Relaxed structures from a DFT study of Sb on Se's site in free-standing monolayer 1T-PtSe2

They can include metastable forms and reference structures, such as a clean host or a free molecule. Learned potentials proposed many of the starting structures, and made any amorphous part.

A slab (Pt25SbSe49, charge +2, net moment 1 μB), relaxed in r2SCAN+rVV10:
75
Lattice="18.4222 0 0 -9.2111 15.9541 0 0 0 19" pbc="T T F"
Se 0.003 4.311 7.943
Se 3.688 4.26 8.037
Se 14.739 4.259 8.035
Se 5.532 7.435 8.045
Se 12.895 7.435 8.046
Se -1.849 7.474 8.004
Se 1.854 7.474 8.004
Se 7.365 10.617 8.029
Se 11.062 10.618 8.03
Se -3.686 10.652 8.046
Se 0.001 10.663 8.044
Se 3.689 10.652 8.045
Se 9.213 13.732 7.983
Se 5.533 13.84 8.048
Se 16.643 1.048 8.061
Se 1.78 1.051 8.066
Se 5.493 1.064 8.073
Se 9.212 1.065 8.084
Se 12.931 1.064 8.071
Se 7.36 4.221 8.094
Se 11.066 4.221 8.094
Se 9.214 7.412 8.051
Se -5.531 13.842 8.05
Se -1.845 13.844 8.064
Se 1.847 13.844 8.064
Pt -1.729 3.204 9.339
Pt 1.733 3.207 9.344
Pt -3.668 6.376 9.35
Pt 0.003 6.414 9.311
Pt 7.355 0.01 9.396
Pt 11.07 0.009 9.395
Pt 5.474 3.194 9.395
Pt 9.213 3.181 9.421
Pt 12.952 3.194 9.394
Pt 3.673 6.378 9.35
Pt 7.366 6.367 9.385
Pt 11.061 6.367 9.385
Pt -5.522 9.569 9.368
Pt -1.842 9.588 9.36
Pt 1.845 9.588 9.36
Pt 5.526 9.569 9.366
Pt 9.213 9.556 9.352
Pt 7.381 12.75 9.354
Pt -3.69 12.774 9.379
Pt 0.001 12.779 9.384
Pt 3.692 12.773 9.378
Pt 11.044 12.751 9.355
Pt 9.21 15.92 9.441
Pt -5.562 15.952 9.395
Pt 5.564 15.951 9.392
Se 3.582 2.128 10.723
Se 7.335 2.138 10.727
Se 11.092 2.137 10.726
Se 14.846 2.126 10.72
Se -1.79 5.328 10.673
Se 1.796 5.332 10.675
Se 5.498 5.326 10.713
Se 9.213 5.324 10.729
Se 12.929 5.325 10.712
Se -3.675 8.499 10.68
Se 0.002 8.514 10.673
Se 3.679 8.501 10.68
Se 7.373 8.503 10.692
Se 11.053 8.502 10.692
Se -5.537 11.696 10.691
Se -1.846 11.705 10.699
Se 1.849 11.706 10.699
Se 5.539 11.695 10.69
Se 9.212 11.679 10.686
Se 7.365 14.85 10.74
Se -7.364 14.851 10.741
Se -3.706 14.899 10.712
Se 0.002 14.908 10.712
Se 3.708 14.899 10.71
Sb 0.003 2.05 11.057

A slab (Pt25SbSe49, charge +2, net moment 3 μB), relaxed in r2SCAN+rVV10:
75
Lattice="18.4222 0 0 -9.2111 15.9541 0 0 0 19" pbc="T T F"
Se 3.758 4.293 8.034
Se 14.666 4.294 8.036
Se 9.212 7.442 8.035
Se 9.212 13.742 8.033
Se 5.512 1.047 8.106
Se 9.211 1.048 8.09
Se 12.912 1.048 8.106
Se 7.374 4.243 8.056
Se 11.049 4.243 8.056
Se -1.822 7.437 8.107
Se 1.824 7.436 8.106
Se 5.523 7.45 8.055
Se 12.902 7.451 8.056
Se -3.672 10.641 8.09
Se 0.001 10.637 8.107
Se 3.675 10.64 8.089
Se 7.361 10.633 8.054
Se 11.064 10.634 8.054
Se -5.522 13.845 8.105
Se -1.839 13.823 8.107
Se 1.841 13.823 8.107
Se 5.524 13.845 8.105
Se 1.818 1.073 8.211
Se 16.606 1.076 8.214
Se 0 4.222 8.214
Pt 5.531 3.194 9.403
Pt 9.212 3.185 9.397
Pt 12.892 3.195 9.403
Pt 3.694 6.378 9.402
Pt 7.371 6.379 9.368
Pt 11.053 6.38 9.368
Pt 14.731 6.38 9.403
Pt -5.523 9.572 9.396
Pt -1.84 9.572 9.428
Pt 1.843 9.571 9.427
Pt 5.526 9.571 9.396
Pt 9.212 9.569 9.367
Pt -3.682 12.762 9.428
Pt 0.001 12.761 9.435
Pt 3.685 12.761 9.426
Pt 7.374 12.754 9.4
Pt 11.05 12.755 9.401
Pt -1.841 15.951 9.428
Pt 1.842 15.95 9.427
Pt 1.886 3.212 9.528
Pt 16.536 3.214 9.531
Pt 0.001 6.387 9.473
Pt -5.519 15.947 9.472
Pt 5.521 15.948 9.473
Pt 9.212 15.9 9.529
Se 7.37 2.138 10.734
Se 11.053 2.137 10.733
Se 5.544 5.324 10.724
Se 9.212 5.327 10.702
Se 12.88 5.325 10.725
Se -3.695 8.501 10.733
Se 3.697 8.499 10.732
Se 7.38 8.501 10.701
Se 11.045 8.501 10.701
Se -5.537 11.691 10.733
Se 5.54 11.69 10.731
Se 9.212 11.679 10.723
Se 3.737 2.128 10.804
Se 14.685 2.127 10.805
Se -1.871 5.361 10.805
Se 1.872 5.358 10.803
Se 0.001 8.524 10.767
Se -1.847 11.695 10.754
Se 1.849 11.694 10.753
Se -7.344 14.84 10.804
Se 7.346 14.839 10.804
Se -3.669 14.88 10.768
Se 0.001 14.895 10.754
Se 3.67 14.879 10.767
Sb 0 2.124 10.967

A slab (Pt25SbSe49, net moment 1 μB), relaxed in r2SCAN+rVV10:
75
Lattice="18.4222 0 0 -9.2111 15.9541 0 0 0 19" pbc="T T F"
Se 3.767 4.303 8.017
Se 14.666 4.297 8.018
Se 9.211 13.725 8.013
Se 5.503 1.066 8.103
Se 9.206 1.066 8.089
Se 12.904 1.062 8.078
Se 16.606 1.061 8.115
Se 7.383 4.24 8.087
Se 11.049 4.244 8.087
Se 0.013 4.252 8.097
Se -1.841 7.449 8.066
Se 5.548 7.447 8.056
Se 9.225 7.431 8.07
Se 12.896 7.449 8.079
Se 1.849 7.455 8.058
Se -3.69 10.643 8.081
Se -0.004 10.646 8.063
Se 3.69 10.637 8.06
Se 7.375 10.613 8.056
Se 11.07 10.624 8.079
Se -5.54 13.845 8.1
Se -1.853 13.837 8.079
Se 1.838 13.832 8.068
Se 5.528 13.823 8.068
Se 1.789 1.092 8.167
Pt 3.663 0.009 9.443
Pt 7.359 0.004 9.412
Pt 11.056 0 9.401
Pt -1.826 3.194 9.395
Pt 1.844 3.233 9.445
Pt 5.522 3.2 9.411
Pt 9.216 3.185 9.421
Pt 12.911 3.191 9.398
Pt -3.678 6.377 9.39
Pt 0.011 6.396 9.391
Pt 3.699 6.4 9.381
Pt 7.379 6.376 9.393
Pt 11.062 6.374 9.404
Pt -5.52 9.569 9.411
Pt -1.841 9.578 9.393
Pt 1.844 9.581 9.384
Pt 5.532 9.567 9.384
Pt 9.219 9.561 9.389
Pt 7.362 12.736 9.384
Pt -3.691 12.77 9.409
Pt -0.004 12.769 9.394
Pt 3.682 12.761 9.388
Pt 11.048 12.752 9.407
Pt 5.532 15.942 9.404
Pt 9.186 15.919 9.459
Se 7.365 2.126 10.746
Se 11.071 2.12 10.738
Se 14.761 2.119 10.727
Se -1.823 5.32 10.719
Se 5.529 5.334 10.719
Se 9.218 5.319 10.735
Se 12.911 5.314 10.727
Se 1.864 5.366 10.725
Se -3.668 8.502 10.729
Se 0.005 8.522 10.712
Se 3.683 8.52 10.714
Se 7.372 8.505 10.711
Se 11.057 8.501 10.728
Se -5.522 11.695 10.741
Se -1.842 11.702 10.721
Se 1.84 11.703 10.713
Se 5.516 11.689 10.717
Se 9.203 11.682 10.713
Se 7.346 14.835 10.733
Se -3.688 14.891 10.74
Se 0 14.892 10.724
Se 3.682 14.882 10.72
Se 3.685 2.148 10.758
Se -7.378 14.858 10.757
Sb 0.029 2.095 10.987

A slab (Pt25SbSe49, charge +1), relaxed in r2SCAN+rVV10:
75
Lattice="18.4222 0 0 -9.2111 15.9541 0 0 0 19" pbc="T T F"
Se 16.587 1.026 8.016
Se 12.897 1.059 8.031
Se 0.035 4.273 8.011
Se 3.743 4.295 8.001
Se 14.719 4.266 8.015
Se 5.56 7.441 8.005
Se 9.244 7.425 8.039
Se -1.838 7.45 8.028
Se 1.854 7.468 8.007
Se 3.684 10.638 8.016
Se 7.389 10.609 8.005
Se -0.013 10.651 8.035
Se 1.824 13.832 8.036
Se 5.514 13.807 8.009
Se 9.206 13.754 8
Se 1.76 1.11 8.146
Se 5.48 1.068 8.089
Se 9.195 1.063 8.064
Se 7.38 4.229 8.062
Se 11.064 4.238 8.068
Se 12.914 7.444 8.066
Se 11.081 10.638 8.061
Se -3.692 10.652 8.063
Se -1.867 13.842 8.062
Se -5.553 13.865 8.089
Pt -1.775 3.156 9.298
Pt 0.025 6.399 9.339
Pt 3.707 6.411 9.334
Pt 1.843 9.586 9.346
Pt 5.537 9.567 9.329
Pt 7.355 12.728 9.334
Pt 3.674 12.758 9.347
Pt 5.527 15.925 9.342
Pt 3.638 0.026 9.435
Pt 7.346 0.009 9.393
Pt 11.051 -0.001 9.367
Pt 5.508 3.208 9.39
Pt 9.219 3.182 9.397
Pt 12.934 3.182 9.365
Pt 1.82 3.263 9.426
Pt -3.658 6.355 9.364
Pt 7.387 6.373 9.354
Pt 11.075 6.369 9.385
Pt -5.516 9.57 9.395
Pt -1.843 9.577 9.366
Pt 9.228 9.56 9.353
Pt -3.703 12.779 9.392
Pt -0.014 12.772 9.369
Pt 11.031 12.769 9.389
Pt 9.141 15.934 9.43
Se 7.359 2.138 10.72
Se 11.085 2.122 10.702
Se 14.813 2.094 10.674
Se -1.775 5.275 10.672
Se 5.53 5.349 10.685
Se 9.223 5.32 10.708
Se 12.93 5.299 10.707
Se 1.874 5.395 10.691
Se -3.664 8.485 10.7
Se 0.009 8.515 10.675
Se 3.693 8.525 10.662
Se 7.376 8.505 10.664
Se 11.058 8.498 10.707
Se -5.539 11.702 10.719
Se -1.851 11.701 10.697
Se 1.837 11.704 10.68
Se 5.517 11.683 10.663
Se 9.187 11.679 10.684
Se 7.32 14.822 10.694
Se -3.707 14.904 10.723
Se -0.005 14.899 10.697
Se 3.685 14.881 10.676
Se 3.665 2.164 10.752
Se -7.408 14.884 10.753
Sb 0.072 2.083 11

A slab (Pt25SbSe49, charge +1), relaxed in r2SCAN+rVV10:
75
Lattice="18.4222 0 0 -9.2111 15.9541 0 0 0 19" pbc="T T F"
Se 16.588 1.027 8.015
Se 12.897 1.06 8.028
Se 0.037 4.272 8.013
Se 3.744 4.295 8.003
Se 14.719 4.267 8.011
Se 5.56 7.442 8.004
Se 9.244 7.427 8.037
Se -1.837 7.451 8.026
Se 1.854 7.469 8.006
Se 3.684 10.639 8.014
Se 7.389 10.611 8.003
Se -0.012 10.653 8.033
Se 1.825 13.833 8.034
Se 5.515 13.809 8.007
Se 9.207 13.756 7.999
Se 1.761 1.112 8.148
Se 5.479 1.07 8.091
Se 9.194 1.064 8.063
Se 7.38 4.23 8.061
Se 11.064 4.239 8.065
Se 12.915 7.446 8.064
Se 11.081 10.64 8.059
Se -3.692 10.654 8.061
Se -1.867 13.844 8.061
Se -5.553 13.868 8.089
Pt -1.774 3.155 9.298
Pt 0.025 6.4 9.338
Pt 3.708 6.413 9.333
Pt 1.843 9.587 9.344
Pt 5.537 9.568 9.327
Pt 7.356 12.729 9.332
Pt 3.675 12.759 9.344
Pt 5.527 15.926 9.339
Pt 3.639 0.028 9.437
Pt 7.347 0.011 9.393
Pt 11.052 0.001 9.365
Pt 5.508 3.209 9.391
Pt 9.219 3.184 9.395
Pt 12.935 3.183 9.362
Pt 1.822 3.265 9.428
Pt -3.657 6.356 9.361
Pt 7.388 6.375 9.352
Pt 11.076 6.37 9.383
Pt -5.515 9.572 9.393
Pt -1.842 9.578 9.363
Pt 9.228 9.561 9.351
Pt -3.703 12.78 9.391
Pt -0.013 12.774 9.367
Pt 11.031 12.772 9.388
Pt 9.141 15.935 9.43
Se 7.361 2.139 10.72
Se 11.086 2.124 10.699
Se 14.812 2.096 10.671
Se -1.776 5.275 10.671
Se 9.224 5.322 10.705
Se 12.931 5.3 10.704
Se 1.874 5.397 10.692
Se 5.532 5.351 10.685
Se -3.663 8.486 10.698
Se 0.009 8.517 10.673
Se 3.693 8.527 10.661
Se 7.376 8.506 10.662
Se 11.059 8.499 10.704
Se -5.539 11.703 10.718
Se -1.85 11.702 10.695
Se 1.838 11.705 10.678
Se 5.518 11.685 10.66
Se 9.188 11.681 10.683
Se 7.319 14.824 10.693
Se -3.706 14.904 10.724
Se -0.004 14.9 10.695
Se 3.686 14.882 10.673
Se 3.667 2.166 10.755
Se -7.408 14.885 10.754
Sb 0.074 2.085 11.001

A slab (Pt25SbSe49, charge +1, net moment 2 μB), relaxed in r2SCAN+rVV10:
75
Lattice="18.4222 0 0 -9.2111 15.9541 0 0 0 19" pbc="T T F"
Se 5.52 1.061 8.047
Se 12.902 1.062 8.046
Se 3.749 4.291 7.996
Se 7.376 4.25 8.05
Se 11.046 4.251 8.049
Se 14.674 4.291 7.996
Se -1.838 7.441 8.045
Se 1.838 7.441 8.045
Se 9.211 7.445 8.045
Se 5.528 7.453 8.05
Se 12.895 7.453 8.05
Se 0 10.636 8.05
Se -5.529 13.833 8.048
Se 5.529 13.833 8.047
Se 9.211 13.757 8
Se 1.825 1.073 8.065
Se 9.211 1.063 8.053
Se 16.598 1.074 8.065
Se 0 4.234 8.064
Se -3.685 10.637 8.054
Se 3.685 10.636 8.053
Se 7.363 10.631 8.051
Se 11.06 10.632 8.051
Se -1.842 13.827 8.051
Se 1.843 13.827 8.051
Pt 0 0.011 9.396
Pt 3.68 0.002 9.378
Pt 7.367 0 9.375
Pt 11.056 0 9.374
Pt 14.742 0.003 9.377
Pt -1.833 3.186 9.394
Pt 1.834 3.186 9.393
Pt 5.519 3.195 9.365
Pt 9.211 3.188 9.381
Pt 12.903 3.195 9.364
Pt 0 6.378 9.375
Pt 3.685 6.373 9.364
Pt 7.369 6.381 9.37
Pt 11.054 6.381 9.37
Pt 14.737 6.373 9.364
Pt -5.525 9.573 9.382
Pt -1.841 9.571 9.374
Pt 1.842 9.57 9.373
Pt 5.525 9.573 9.381
Pt 9.211 9.572 9.371
Pt -3.686 12.765 9.375
Pt 0 12.763 9.376
Pt 3.687 12.765 9.374
Pt 7.377 12.767 9.366
Pt 11.046 12.768 9.367
Se 3.68 2.125 10.711
Se 7.36 2.129 10.701
Se 11.063 2.128 10.7
Se 14.74 2.124 10.711
Se -1.837 5.318 10.71
Se 1.838 5.318 10.71
Se 5.526 5.317 10.697
Se 9.211 5.321 10.699
Se 12.897 5.317 10.696
Se -3.68 8.5 10.7
Se 0 8.506 10.697
Se 3.681 8.5 10.7
Se 7.372 8.506 10.7
Se 11.05 8.506 10.7
Se -5.532 11.707 10.702
Se -1.844 11.698 10.698
Se 1.845 11.698 10.697
Se 5.532 11.707 10.701
Se 9.211 11.701 10.698
Se -7.368 14.895 10.713
Se -3.687 14.892 10.699
Se 0.001 14.894 10.698
Se 3.687 14.892 10.698
Se 7.367 14.895 10.712
Sb 0 2.13 11.004

A slab (Pt25SbSe49, charge +1), relaxed in HSE06:
75
Lattice="18.4601 0 0 -9.23 15.9869 0 0 0 19" pbc="T T F"
Se 16.619 1.031 8.023
Se 0.03 4.288 8.011
Se 3.743 4.306 8.024
Se 14.755 4.272 8.036
Se -1.848 7.47 8.044
Se 1.857 7.491 8.022
Se 5.569 7.459 8.024
Se 7.399 10.63 8.023
Se 3.687 10.664 8.035
Se 5.521 13.836 8.027
Se 9.22 13.782 8.019
Se 5.487 1.074 8.114
Se 9.209 1.068 8.089
Se 12.92 1.064 8.053
Se 7.387 4.238 8.087
Se 11.087 4.246 8.091
Se 9.26 7.44 8.057
Se 12.938 7.458 8.085
Se -3.704 10.678 8.084
Se -0.017 10.678 8.056
Se 11.097 10.663 8.08
Se -5.569 13.894 8.111
Se -1.876 13.875 8.087
Se 1.823 13.865 8.059
Se 1.76 1.113 8.159
Pt -1.783 3.169 9.278
Pt 0.022 6.415 9.326
Pt 3.712 6.431 9.329
Pt 1.842 9.609 9.343
Pt 5.543 9.588 9.326
Pt 9.241 9.578 9.35
Pt 3.678 12.787 9.345
Pt 7.364 12.751 9.33
Pt 5.539 15.96 9.335
Pt 3.639 0.028 9.432
Pt 7.357 0.013 9.396
Pt 11.071 0.003 9.369
Pt 5.515 3.218 9.394
Pt 9.234 3.192 9.398
Pt 12.959 3.19 9.366
Pt 1.822 3.275 9.403
Pt -3.668 6.372 9.36
Pt 7.399 6.39 9.353
Pt 11.094 6.383 9.383
Pt -5.531 9.591 9.392
Pt -1.85 9.599 9.363
Pt -3.715 12.807 9.394
Pt -0.018 12.802 9.37
Pt 11.05 12.793 9.389
Pt 9.158 15.958 9.412
Se 14.858 2.099 10.646
Se -1.773 5.28 10.639
Se 0.006 8.531 10.647
Se 3.695 8.547 10.638
Se 7.386 8.524 10.639
Se 5.522 11.708 10.64
Se 7.37 2.147 10.7
Se 11.108 2.132 10.68
Se 3.654 2.171 10.728
Se 9.239 5.335 10.686
Se 12.956 5.313 10.684
Se 1.872 5.406 10.656
Se 5.537 5.365 10.662
Se -3.675 8.503 10.674
Se 11.076 8.516 10.681
Se -5.555 11.724 10.696
Se -1.859 11.727 10.675
Se 1.837 11.73 10.657
Se 9.201 11.702 10.658
Se -7.431 14.919 10.728
Se -3.723 14.938 10.702
Se -0.008 14.933 10.677
Se 3.695 14.915 10.652
Se 7.334 14.851 10.661
Sb 0.098 2.064 10.989

A slab (Pt25SbSe49, charge +1, net moment 2 μB), relaxed in HSE06:
75
Lattice="18.4601 0 0 -9.23 15.9869 0 0 0 19" pbc="T T F"
Se 3.763 4.303 8.018
Se 14.701 4.302 8.02
Se 9.232 13.774 8.017
Se 1.833 1.074 8.074
Se 5.536 1.065 8.07
Se 9.232 1.065 8.081
Se 12.928 1.065 8.071
Se 16.631 1.074 8.074
Se 0.002 4.244 8.075
Se 7.394 4.26 8.077
Se 11.07 4.26 8.077
Se -1.842 7.456 8.072
Se 1.846 7.456 8.072
Se 5.542 7.467 8.077
Se 9.232 7.46 8.07
Se 12.922 7.467 8.078
Se -3.69 10.656 8.081
Se 0.002 10.656 8.079
Se 3.694 10.657 8.081
Se 7.38 10.651 8.077
Se 11.084 10.651 8.077
Se -5.538 13.858 8.07
Se -1.844 13.854 8.078
Se 1.848 13.854 8.078
Se 5.542 13.858 8.071
Pt 0.002 0.004 9.376
Pt 3.688 0.003 9.372
Pt 7.383 0 9.378
Pt 11.081 0 9.379
Pt 14.776 0.002 9.373
Pt -1.84 3.194 9.377
Pt 1.844 3.194 9.377
Pt 5.537 3.202 9.368
Pt 9.232 3.194 9.387
Pt 12.927 3.202 9.37
Pt 0.002 6.387 9.375
Pt 3.697 6.388 9.369
Pt 7.387 6.395 9.375
Pt 11.076 6.395 9.375
Pt 14.767 6.388 9.37
Pt -5.534 9.592 9.388
Pt -1.843 9.588 9.38
Pt 1.847 9.588 9.38
Pt 5.538 9.592 9.387
Pt 9.232 9.59 9.375
Pt -3.692 12.791 9.379
Pt 0.002 12.788 9.381
Pt 3.696 12.79 9.379
Pt 7.393 12.789 9.368
Pt 11.071 12.789 9.368
Se 3.683 2.128 10.684
Se 7.376 2.132 10.683
Se 11.087 2.132 10.684
Se 14.782 2.128 10.685
Se -1.836 5.319 10.685
Se 1.84 5.319 10.685
Se 5.54 5.328 10.679
Se 9.232 5.333 10.684
Se 12.923 5.328 10.68
Se -3.686 8.517 10.685
Se 0.002 8.518 10.679
Se 3.69 8.516 10.684
Se 7.39 8.523 10.684
Se 11.074 8.523 10.684
Se -5.542 11.731 10.683
Se -1.847 11.722 10.681
Se 1.851 11.721 10.681
Se 5.546 11.73 10.684
Se 9.232 11.723 10.678
Se -7.386 14.932 10.683
Se -3.697 14.924 10.677
Se 0.002 14.923 10.68
Se 3.7 14.924 10.678
Se 7.39 14.932 10.684
Sb 0.002 2.13 10.983

A slab (Pt25SbSe49, charge +1), relaxed in HSE06:
75
Lattice="18.4601 0 0 -9.23 15.9869 0 0 0 19" pbc="T T F"
Se 3.759 4.304 8.026
Se 14.706 4.3 8.027
Se 9.23 13.747 8.026
Se 1.804 1.065 8.129
Se 5.518 1.064 8.099
Se 9.229 1.066 8.099
Se 12.939 1.063 8.098
Se 16.653 1.059 8.123
Se 0.004 4.264 8.075
Se 7.388 4.252 8.091
Se 11.073 4.25 8.094
Se 9.232 7.45 8.069
Se -1.846 7.47 8.067
Se 1.848 7.471 8.065
Se 5.546 7.469 8.072
Se 12.917 7.469 8.077
Se 7.381 10.644 8.067
Se 11.08 10.646 8.069
Se -3.694 10.666 8.084
Se 0 10.668 8.081
Se 3.693 10.665 8.082
Se -5.544 13.864 8.091
Se -1.849 13.862 8.092
Se 1.848 13.861 8.091
Se 5.541 13.861 8.087
Pt 3.675 0.001 9.409
Pt 7.377 0.004 9.397
Pt 11.081 0.003 9.396
Pt -1.825 3.21 9.39
Pt 1.831 3.218 9.392
Pt 5.525 3.204 9.389
Pt 9.23 3.194 9.404
Pt 12.936 3.202 9.389
Pt -3.695 6.399 9.368
Pt 0.001 6.406 9.367
Pt 3.699 6.401 9.364
Pt 7.386 6.392 9.378
Pt 11.076 6.392 9.38
Pt -5.537 9.594 9.386
Pt -1.846 9.598 9.381
Pt 1.846 9.598 9.38
Pt 5.538 9.593 9.383
Pt 9.231 9.582 9.369
Pt -3.695 12.795 9.392
Pt -0.001 12.796 9.391
Pt 3.694 12.793 9.39
Pt 7.389 12.773 9.375
Pt 11.069 12.776 9.378
Pt 9.227 15.946 9.429
Pt 5.552 15.984 9.405
Se 3.668 2.138 10.709
Se 7.371 2.135 10.703
Se 11.087 2.134 10.704
Se 14.794 2.134 10.705
Se -1.838 5.342 10.681
Se 1.843 5.346 10.681
Se 5.534 5.338 10.683
Se 9.23 5.335 10.693
Se 12.929 5.335 10.683
Se -3.69 8.526 10.684
Se 0 8.53 10.679
Se 3.691 8.525 10.681
Se 7.389 8.522 10.68
Se 11.072 8.523 10.682
Se -5.545 11.726 10.691
Se -1.849 11.726 10.689
Se 1.848 11.725 10.688
Se 5.544 11.724 10.688
Se 9.229 11.705 10.687
Se -7.383 14.898 10.72
Se -3.699 14.924 10.699
Se -0.001 14.928 10.694
Se 3.697 14.922 10.697
Se 7.38 14.895 10.717
Sb -0.002 2.138 10.974

A slab (Pt25SbSe49, net moment 1 μB), relaxed in HSE06:
75
Lattice="18.4601 0 0 -9.23 15.9869 0 0 0 19" pbc="T T F"
Se 3.766 4.313 8.046
Se 14.69 4.313 8.046
Se 9.228 13.744 8.032
Se 5.516 1.072 8.123
Se 9.228 1.073 8.123
Se 12.94 1.072 8.123
Se 7.388 4.249 8.123
Se 11.068 4.249 8.123
Se -0.002 4.274 8.101
Se 9.228 7.442 8.097
Se -1.855 7.477 8.079
Se 1.851 7.477 8.079
Se 5.55 7.463 8.092
Se 12.906 7.463 8.092
Se 7.376 10.638 8.09
Se 11.08 10.638 8.09
Se -3.701 10.668 8.094
Se -0.002 10.676 8.085
Se 3.697 10.668 8.094
Se -5.548 13.865 8.11
Se -1.852 13.871 8.102
Se 1.848 13.871 8.101
Se 5.543 13.866 8.111
Se 1.799 1.081 8.166
Se 16.657 1.081 8.167
Pt 3.671 0.001 9.43
Pt 7.374 0.007 9.416
Pt 11.082 0.007 9.416
Pt 14.785 0.001 9.43
Pt -1.835 3.23 9.409
Pt 1.831 3.23 9.409
Pt 5.521 3.206 9.417
Pt 9.228 3.194 9.436
Pt 12.935 3.207 9.417
Pt -3.699 6.409 9.386
Pt -0.002 6.417 9.379
Pt 3.694 6.409 9.386
Pt 7.382 6.39 9.407
Pt 11.074 6.39 9.407
Pt -1.848 9.606 9.387
Pt 1.844 9.606 9.387
Pt 5.535 9.589 9.399
Pt 9.228 9.579 9.39
Pt 12.921 9.589 9.398
Pt -3.697 12.796 9.403
Pt -0.002 12.802 9.398
Pt 3.693 12.796 9.402
Pt 7.379 12.765 9.397
Pt 11.077 12.764 9.397
Pt 9.228 15.935 9.456
Se 3.659 2.14 10.727
Se 7.367 2.132 10.732
Se 11.089 2.132 10.732
Se 14.797 2.141 10.727
Se 5.524 5.342 10.71
Se 9.228 5.334 10.725
Se 12.932 5.342 10.71
Se -1.843 5.359 10.693
Se 1.838 5.359 10.693
Se -3.682 8.533 10.7
Se -0.002 8.543 10.686
Se 3.678 8.533 10.701
Se 7.38 8.523 10.701
Se 11.076 8.523 10.701
Se -5.529 11.714 10.711
Se -1.846 11.73 10.697
Se 1.842 11.73 10.697
Se 5.524 11.714 10.711
Se 9.228 11.703 10.689
Se -7.38 14.868 10.725
Se -3.699 14.92 10.714
Se -0.002 14.927 10.709
Se 3.695 14.92 10.714
Se 7.376 14.869 10.725
Sb -0.001 2.072 10.968

A slab (Pt25SbSe49, charge +2, net moment 1 μB), relaxed in HSE06:
75
Lattice="18.4601 0 0 -9.23 15.9869 0 0 0 19" pbc="T T F"
Se 3.752 4.299 8.025
Se 14.697 4.31 8.027
Se 9.234 13.769 8.03
Se 1.828 1.058 8.094
Se 5.531 1.059 8.076
Se 9.236 1.061 8.091
Se 12.945 1.063 8.097
Se 16.656 1.088 8.14
Se -0.012 4.257 8.086
Se 7.387 4.254 8.074
Se 11.068 4.252 8.073
Se -1.844 7.469 8.066
Se 1.839 7.462 8.071
Se 5.534 7.469 8.072
Se 9.221 7.454 8.05
Se 12.911 7.469 8.054
Se 11.079 10.643 8.053
Se -3.686 10.662 8.076
Se 0.005 10.666 8.088
Se 3.692 10.668 8.09
Se 7.373 10.656 8.07
Se -5.532 13.854 8.069
Se -1.839 13.857 8.089
Se 1.855 13.861 8.097
Se 5.548 13.876 8.098
Pt 7.383 0.001 9.389
Pt 11.086 0.004 9.399
Pt 14.786 0.01 9.419
Pt -1.847 3.228 9.419
Pt 1.83 3.192 9.378
Pt 5.526 3.202 9.369
Pt 9.228 3.194 9.39
Pt 12.928 3.212 9.38
Pt -0.007 6.401 9.379
Pt 3.692 6.385 9.366
Pt 7.381 6.393 9.367
Pt 11.068 6.395 9.358
Pt 14.753 6.404 9.359
Pt -5.538 9.592 9.37
Pt -1.844 9.597 9.382
Pt 1.847 9.593 9.387
Pt 5.535 9.593 9.388
Pt 9.227 9.584 9.357
Pt -3.689 12.79 9.384
Pt 0.005 12.794 9.396
Pt 3.7 12.797 9.398
Pt 7.399 12.786 9.38
Pt 11.076 12.77 9.36
Pt -9.209 15.965 9.427
Pt -5.541 15.977 9.384
Se 3.667 2.121 10.694
Se 7.367 2.14 10.686
Se 11.087 2.145 10.693
Se 14.775 2.145 10.724
Se 1.826 5.318 10.69
Se 5.534 5.328 10.681
Se 9.227 5.339 10.678
Se 12.913 5.346 10.679
Se -1.855 5.357 10.699
Se -3.697 8.523 10.675
Se -0.001 8.526 10.686
Se 3.691 8.51 10.684
Se 7.391 8.519 10.677
Se 11.068 8.521 10.666
Se -5.544 11.72 10.676
Se -1.848 11.723 10.69
Se 1.854 11.722 10.695
Se 5.554 11.726 10.692
Se 9.239 11.704 10.679
Se -7.367 14.893 10.703
Se -3.696 14.921 10.689
Se 0.002 14.931 10.695
Se 3.702 14.927 10.706
Se 7.395 14.914 10.726
Sb -0.018 2.12 10.975

A slab (Pt25SbSe49, charge -1), relaxed in r2SCAN+rVV10:
75
Lattice="18.4222 0 0 -9.2111 15.9541 0 0 0 19" pbc="T T F"
Se 3.789 4.318 8.031
Se 14.628 4.319 8.032
Se 9.208 13.705 8.033
Se 5.519 1.068 8.114
Se 9.209 1.071 8.106
Se 12.898 1.069 8.113
Se 7.384 4.258 8.106
Se 11.034 4.258 8.107
Se -1.846 7.442 8.115
Se 1.841 7.442 8.114
Se 9.21 7.446 8.105
Se 5.536 7.459 8.107
Se 12.882 7.46 8.107
Se -3.693 10.634 8.107
Se -0.002 10.635 8.095
Se 3.689 10.634 8.107
Se 7.362 10.621 8.107
Se 11.057 10.621 8.108
Se -5.536 13.83 8.114
Se -1.847 13.829 8.094
Se 1.843 13.829 8.095
Se 5.53 13.829 8.114
Se 1.81 1.083 8.185
Se 16.606 1.084 8.183
Se -0.003 4.224 8.186
Pt 3.68 0.002 9.449
Pt 7.366 0 9.425
Pt 11.051 0 9.426
Pt 14.736 0.002 9.448
Pt 5.54 3.196 9.429
Pt 9.209 3.192 9.437
Pt 12.877 3.196 9.43
Pt 3.695 6.395 9.429
Pt 7.371 6.384 9.429
Pt 11.048 6.384 9.43
Pt 14.724 6.395 9.432
Pt -1.844 9.576 9.427
Pt 1.84 9.575 9.427
Pt 5.526 9.573 9.437
Pt 9.21 9.569 9.431
Pt 12.893 9.573 9.437
Pt 7.362 12.748 9.431
Pt 11.054 12.748 9.431
Pt -3.686 12.765 9.426
Pt -0.002 12.765 9.418
Pt 3.682 12.765 9.427
Pt 1.872 3.212 9.471
Pt 16.545 3.212 9.471
Pt -0.002 6.384 9.45
Pt 9.208 15.92 9.471
Se 5.53 5.322 10.748
Se 12.888 5.322 10.749
Se -1.84 11.705 10.745
Se 1.835 11.705 10.746
Se 9.209 11.694 10.75
Se -0.002 14.887 10.744
Se 3.713 2.139 10.762
Se 7.371 2.115 10.767
Se 11.046 2.114 10.768
Se 14.704 2.138 10.762
Se -1.868 5.343 10.764
Se 1.865 5.343 10.763
Se 9.209 5.317 10.759
Se -3.678 8.522 10.769
Se -0.002 8.525 10.756
Se 3.674 8.522 10.768
Se 7.366 8.509 10.759
Se 11.053 8.51 10.76
Se -5.515 11.703 10.768
Se 5.51 11.702 10.769
Se -7.365 14.86 10.762
Se -3.677 14.886 10.754
Se 3.672 14.886 10.754
Se 7.359 14.86 10.762
Sb -0.002 2.129 10.969
